Relaxed structures: Fm-3m HoAs(100) on I4mm BaSrTi2O6(110) [perovskite (100)]

2 cells of HoAs(100) on 1 of BaSrTi2O6(110), with [010] along [1-11]; the film is strained by −2.7% and −3.2% in the plane and +0.9% along its normal. The learned potential PET-MAD placed the film on the substrate, for up to three pairs of terminations. DFT then relaxed up to 6 Å on each side of the interface, with the rest of the substrate held and the rest of the film rigid, and the same atoms of each slab alone.

The interface (8 As, 5 Ba, 8 Ho, 30 O, 5 Sr and 10 Ti atoms), relaxed in r2SCAN+rVV10:
66
Lattice="5.5915 0 0 -0.0288 5.5914 0 0 0 43.2" pbc="T T F"
O 2.719 0.034 7.105
Ba 2.768 2.816 7.094
O 5.54 2.867 7.105
Sr 0 0.008 7.379
Ti 2.793 0.007 9.002
O 4.146 1.434 9.013
O 1.347 1.451 9.029
Ti -0.013 2.805 9.001
O 1.335 4.23 9.045
O 4.117 4.235 9.027
O 2.752 0.059 11.032
O 5.513 2.838 11.032
Ba 5.572 0.024 11.059
Sr 2.778 2.807 11.054
O 1.331 1.457 12.988
O 4.134 1.45 12.983
Ti -0.013 2.795 12.988
O 1.324 4.246 12.993
O 4.112 4.253 12.988
Ti 2.768 5.59 12.988
O 2.739 0.049 14.96
Sr 5.584 0.007 14.96
Ba 2.758 2.819 14.96
O 5.528 2.852 14.96
O 1.331 1.457 16.932
O 4.134 1.45 16.937
Ti -0.013 2.795 16.932
O 1.324 4.246 16.927
O 4.112 4.253 16.932
Ti 2.768 5.59 16.932
Ba 5.568 0.024 18.903
O 2.747 0.056 18.903
Sr 2.774 2.803 18.903
O 5.521 2.845 18.903
Ti 2.779 0.02 20.855
O 4.156 1.426 20.885
O 1.353 1.461 20.876
Ti 5.562 2.818 20.855
O 4.108 4.23 20.876
O 1.315 4.252 20.889
Sr 5.558 0.035 22.747
Ba 2.746 2.833 22.802
O 2.751 0.042 22.875
O 5.534 2.838 22.875
Ti 2.753 0.044 24.838
Ti 5.537 2.841 24.838
O 1.061 1.145 24.853
O 1.603 3.966 24.948
O 4.422 4.523 24.853
O 3.881 1.699 24.95
Ho 5.547 0.044 26.625
Ho 2.74 2.837 26.743
As 2.752 0.04 27.398
As 5.536 2.839 27.398
As 2.739 2.838 30.135
Ho 2.753 0.043 30.192
As 5.549 0.043 30.153
Ho 5.534 2.839 30.192
As 2.752 0.044 33.061
Ho 5.549 0.043 33.091
Ho 2.739 2.839 33.091
As 5.533 2.839 33.061
Ho 2.75 0.044 35.91
Ho 5.531 2.84 35.91
As 5.547 0.044 36.078
As 2.737 2.84 36.078

The strained slab of Fm-3m HoAs(100) alone (8 As and 8 Ho atoms), relaxed in r2SCAN+rVV10:
16
Lattice="5.5915 0 0 -0.0288 5.5914 0 0 0 22.4" pbc="T T F"
As 2.752 0.047 6.788
As 5.533 2.842 6.788
Ho 5.548 0.047 6.966
Ho 2.738 2.842 6.966
Ho 2.753 0.045 9.745
Ho 5.534 2.841 9.745
As 5.548 0.045 9.786
As 2.738 2.841 9.786
As 2.753 0.044 12.647
As 5.534 2.839 12.647
Ho 5.55 0.043 12.677
Ho 2.74 2.839 12.677
Ho 2.751 0.044 15.496
Ho 5.532 2.84 15.496
As 5.548 0.044 15.664
As 2.738 2.84 15.664

The interface (8 As, 5 Ba, 8 Ho, 30 O, 5 Sr and 10 Ti atoms), relaxed in r2SCAN+rVV10:
66
Lattice="5.5915 0 0 -0.0288 5.5914 0 0 0 43.2" pbc="T T F"
O 4.052 1.434 6.962
O 1.283 1.476 6.969
O 1.266 4.208 6.957
O 4.03 4.243 6.974
Ti 2.86 0.03 7.075
Ti 0.057 2.826 7.073
Sr 2.8 2.828 8.796
O 2.732 0.042 8.933
Ba 5.584 0.033 8.876
O 5.501 2.837 8.932
Ti 2.846 0.019 10.926
O 1.295 1.448 10.917
O 4.104 1.436 10.899
Ti 0.034 2.813 10.926
O 1.292 4.233 10.915
O 4.089 4.255 10.905
O 2.739 0.049 12.871
Sr 5.584 0.007 12.871
Ba 2.758 2.819 12.871
O 5.528 2.852 12.871
O 1.331 1.457 14.843
O 4.134 1.45 14.848
Ti -0.013 2.795 14.843
O 1.324 4.246 14.838
O 4.112 4.253 14.843
Ti 2.768 5.59 14.843
Ba 5.568 0.024 16.815
O 2.747 0.056 16.815
Sr 2.774 2.803 16.815
O 5.521 2.845 16.815
O 1.331 1.457 18.787
O 4.134 1.45 18.782
Ti -0.013 2.795 18.787
O 1.324 4.246 18.792
O 4.112 4.253 18.787
Ti 2.768 5.59 18.787
Sr 5.572 0.021 20.722
Ba 2.752 2.825 20.73
O 2.747 0.043 20.766
O 5.533 2.843 20.766
Ti 2.764 0.034 22.744
O 1.354 1.442 22.721
O 4.143 1.44 22.724
Ti 5.545 2.829 22.744
O 1.343 4.225 22.724
O 4.128 4.23 22.721
Sr 2.746 2.832 24.415
Ba 5.555 0.036 24.512
O 2.757 0.039 24.788
O 5.535 2.834 24.788
Ho 2.756 0.037 27.153
Ho 5.537 2.833 27.152
As 2.742 2.833 27.38
As 5.552 0.037 27.517
As 2.756 0.036 30.255
Ho 5.552 0.036 30.3
Ho 2.742 2.832 30.251
As 5.537 2.832 30.256
Ho 2.757 0.035 33.183
As 5.551 0.036 33.153
As 2.741 2.832 33.153
Ho 5.538 2.831 33.183
Ho 5.549 0.036 36.002
Ho 2.739 2.832 36.002
As 2.755 0.036 36.17
As 5.536 2.832 36.17
